Relaxed crystal structures

Dy2AlGe2 (P4/mbm), relaxed in r2SCAN:
{"group": "P4/mbm", "cell": {"a": 6.937, "c": 4.323}, "sites": [["Dy", "4g", 0.1767, 0.6767, 0], ["Al", "2b", 0, 0, 0.5], ["Ge", "4h", 0.3709, 0.8709, 0.5]]}

Nd2InGe2 (P4/mbm), relaxed in r2SCAN:
{"group": "P4/mbm", "cell": {"a": 7.54, "c": 4.355}, "sites": [["Nd", "4g", 0.18, 0.68, 0], ["In", "2b", 0, 0, 0.5], ["Ge", "4h", 0.3826, 0.8826, 0.5]]}

La2GaGe2 (Immm), relaxed in r2SCAN:
{"group": "Immm", "cell": {"a": 4.348, "b": 6.198, "c": 9.228}, "sites": [["La", "4j", 0, 0.5, 0.2129], ["Ga", "2a", 0, 0, 0], ["Ge", "4h", 0.5, 0.2859, 0]]}

Dy2GaGe2 (Immm), relaxed in r2SCAN:
{"group": "Immm", "cell": {"a": 4.069, "b": 6.101, "c": 8.562}, "sites": [["Dy", "4j", 0, 0.5, 0.2171], ["Ga", "2a", 0, 0, 0], ["Ge", "4h", 0.5, 0.2913, 0]]}

La2GaGe2 (Cmcm), relaxed in LDA:
{"group": "Cmcm", "cell": {"a": 4.139, "b": 25.579, "c": 4.423}, "sites": [["La", "4c", 0, 0.4292, 0.25], ["La", "4c", 0, 0.7961, 0.25], ["Ga", "4c", 0, 0.1172, 0.25], ["Ge", "4c", 0, 0.0226, 0.25], ["Ge", "4c", 0, 0.673, 0.25]]}

La2GaGe2 (Amm2), relaxed in LDA:
{"group": "Amm2", "cell": {"a": 4.391, "b": 4.144, "c": 25.636}, "sites": [["La", "2b", 0.5, 0, 0.5705], ["La", "2b", 0.5, 0, 0.2014], ["La", "2a", 0, 0, 0.4257], ["La", "2a", 0, 0, 0.7951], ["Ga", "2a", 0, 0, 0.1149], ["Ga", "2b", 0.5, 0, 0.9765], ["Ge", "2a", 0, 0, 0.02], ["Ge", "2a", 0, 0, 0.671], ["Ge", "2b", 0.5, 0, 0.8822], ["Ge", "2b", 0.5, 0, 0.3221]]}

Nd2GaGe2 (Cmcm), relaxed in r2SCAN:
{"group": "Cmcm", "cell": {"a": 4.142, "b": 25.527, "c": 4.455}, "sites": [["Nd", "4c", 0, 0.4289, 0.25], ["Nd", "4c", 0, 0.7976, 0.25], ["Ga", "4c", 0, 0.1182, 0.25], ["Ge", "4c", 0, 0.0229, 0.25], ["Ge", "4c", 0, 0.6765, 0.25]]}
